Relaxed surfaces of ScAsMg2Se2 (P3m1)

Miller indices refer to the conventional cell with roughly a = 3.9 Å, c = 9.4 Å. A slab's termination, or an adsorbate's site, needn't be the most stable one. Unless it was free, the lattice is the bulk crystal's, which may come from another functional.

A (01-12) slab (5 As, 10 Mg, 5 Sc and 10 Se atoms), relaxed in r2SCAN+rVV10 with the first 6 atoms held:
30
Lattice="3.876 0 0 0 11.6358 0 0 0 25.9805" pbc="T T F"
Sc 0 3.871 12.933
Se 1.938 1.824 13.01
As 1.938 5.694 13.016
Mg 0 7.599 13.04
Se 1.938 9.61 12.989
Mg 0 11.467 13.047
As 1.938 1.763 7.433
Se 1.938 5.729 7.422
Se 1.938 9.593 7.479
Mg 0 3.715 7.659
Mg 0 7.56 7.696
Sc 0 11.605 7.674
Sc 1.938 1.958 10.19
Mg 1.938 5.665 10.222
As 0 3.757 10.28
Se 0 7.668 10.292
Mg 1.938 9.507 10.274
Se 0 11.542 10.296
Se 0 3.741 15.703
Sc 1.938 5.797 15.71
As 0 7.628 15.734
Se 0 11.547 15.714
Mg 1.938 1.75 15.908
Mg 1.938 9.525 15.933
Sc 0 7.78 18.339
Mg 0 3.702 18.353
Mg 0 11.385 18.397
Se 1.938 5.672 18.523
Se 1.938 1.848 18.58
As 1.938 9.552 18.687

A (11-20) slab (6 As, 12 Mg, 6 Sc and 12 Se atoms), relaxed in r2SCAN+rVV10:
36
Lattice="6.7134 0 0 0 9.5038 0 0 0 24.5899" pbc="T T F"
As 5.509 1.292 7.22
Se 3.528 4.696 7.311
Se 1.157 7.786 7.433
Mg 0.864 2.861 7.742
Sc 3.375 9.427 7.727
Mg 5.615 6.195 7.759
Mg 4.448 2.969 9.081
Mg 2.317 6.085 9.116
Sc 6.688 9.472 9.229
As 2.223 1.458 9.416
Se 0.07 4.654 9.425
Se 4.474 7.821 9.475
As 5.581 1.49 11.237
Se 3.386 4.681 11.276
Se 1.099 7.829 11.319
Mg 1.14 3.014 11.447
Sc 3.34 0.047 11.474
Mg 5.604 6.151 11.479
Sc 6.696 0.047 13.116
Mg 4.497 3.014 13.143
Mg 2.247 6.151 13.111
Se 0.029 4.681 13.313
Se 4.456 7.829 13.271
As 2.224 1.49 13.353
Se 1.117 7.821 15.115
As 5.58 1.458 15.174
Se 3.427 4.654 15.165
Sc 3.331 9.472 15.361
Mg 1.092 2.969 15.509
Mg 5.674 6.085 15.474
Mg 4.221 2.861 16.848
Mg 2.258 6.195 16.831
Sc 0.018 9.427 16.863
Se 4.514 7.786 17.157
Se 0.172 4.696 17.279
As 2.152 1.292 17.37

A (01-13) slab (10 As, 20 Mg, 10 Sc and 20 Se atoms), relaxed in r2SCAN+rVV10 with the first 22 atoms held:
60
Lattice="7.7519 0 0 -1.938 13.8466 0 0 0 26.4195" pbc="T T F"
Se 0 11.853 11.316
Se 3.876 11.853 11.316
Mg 1.938 9.908 11.747
Mg 5.814 9.908 11.747
Se 0 8.075 12.058
Se 3.876 8.075 12.058
Mg 1.938 6.115 12.505
Mg 5.814 6.115 12.505
As 0 4.242 12.859
As 3.876 4.242 12.859
Sc 1.938 2.439 13.139
Sc 5.814 2.439 13.139
Se 0 0.447 13.619
Se 3.876 0.447 13.619
Mg 0 12.349 14.051
Mg 3.876 12.349 14.051
Se 1.938 10.517 14.362
Se 5.814 10.517 14.362
Mg 0 8.556 14.809
Mg 3.876 8.556 14.809
As 1.938 6.683 15.163
As 5.814 6.683 15.163
Se 0.004 2.759 7.183
Mg 1.688 1.009 7.996
Mg 6.067 1.013 7.998
As 1.94 13.178 8.108
As 5.814 12.895 8.248
Sc 0.06 11.338 8.752
Sc 3.817 11.336 8.752
Se 1.936 9.376 8.946
Se 5.819 9.367 8.952
Mg 3.906 7.452 9.533
Mg 0.009 3.689 9.628
Mg -0.031 7.431 9.557
Se 5.796 5.62 9.698
Se 1.955 5.661 9.688
Mg 3.866 3.82 10.301
As 1.934 1.843 10.517
As 5.818 1.841 10.519
Sc -0.001 0.009 10.818
Sc 3.877 0.076 10.812
Sc 3.876 4.9 15.442
Sc 0 4.834 15.47
Se 1.922 2.828 15.942
Se 5.828 2.835 15.94
Mg 0.001 0.787 16.189
Se -0.018 12.925 16.732
Se 3.897 12.937 16.728
Mg 3.877 0.873 16.91
Mg 1.933 10.932 16.983
Mg 5.815 10.945 17.011
Sc 1.942 7.463 17.64
Sc 5.805 7.468 17.638
As -0.001 9.192 17.608
As 3.873 9.219 17.574
Se 3.876 5.616 18.239
Mg 2.192 3.669 18.429
Mg 5.56 3.669 18.428
Se 0.001 5.168 18.363
Se 3.876 1.954 19.253

A (01-11) slab (10 As, 20 Mg, 10 Sc and 20 Se atoms), relaxed in r2SCAN+rVV10 with the first 28 atoms held:
60
Lattice="7.7519 0 0 -1.938 10.0792 0 0 0 30.7253" pbc="T T F"
Se 1.938 9.203 11.682
Se 5.814 9.203 11.682
Sc 1.938 1.116 12.165
Sc 5.814 1.116 12.165
As 0 2.847 12.74
As 3.876 2.847 12.74
Mg 1.938 4.674 13.282
Mg 5.814 4.674 13.282
Se 0 6.622 13.78
Se 3.876 6.622 13.78
Mg 1.938 8.394 14.341
Mg 5.814 8.394 14.341
Se 1.938 0.242 14.847
Se 5.814 0.242 14.847
Sc 0 2.233 15.33
Sc 3.876 2.233 15.33
As 1.938 3.965 15.905
As 5.814 3.965 15.905
Mg 0 5.792 16.447
Mg 3.876 5.792 16.447
Se 1.938 7.74 16.945
Se 5.814 7.74 16.945
Mg 0 9.512 17.506
Mg 3.876 9.512 17.506
Se 0 1.36 18.012
Se 3.876 1.36 18.012
Sc 1.938 3.351 18.495
Sc 5.814 3.351 18.495
Se 0.002 4.682 7.322
Mg 1.668 6.357 8.207
Mg 6.079 6.35 8.205
Se 3.875 7.969 8.37
Se -0.01 8.314 8.485
Sc 1.957 10.024 9.194
Sc 5.802 10.053 9.202
As 1.956 1.69 9.448
As 5.801 1.691 9.426
Mg 0.011 3.554 9.744
Mg 3.868 3.395 10.234
Se 5.779 5.447 10.603
Se 1.967 5.458 10.607
Mg 3.876 7.229 11.127
Mg -0.003 7.24 11.199
As -0.014 5.107 19.025
As 3.89 5.108 19.031
Mg 1.939 6.835 19.752
Mg 5.81 6.932 19.814
Se -0.017 8.877 20.128
Se 3.904 8.915 20.143
Mg 0.027 0.677 20.526
Mg 3.843 0.502 21.166
Se 1.914 2.462 21.151
Se 5.829 2.471 21.189
Sc -0.068 4.475 21.566
Sc 3.957 4.474 21.571
As 1.945 5.872 22.354
As 5.814 6.24 22.454
Mg 0.262 7.794 22.632
Mg 3.615 7.806 22.626
Se 1.931 9.551 23.492
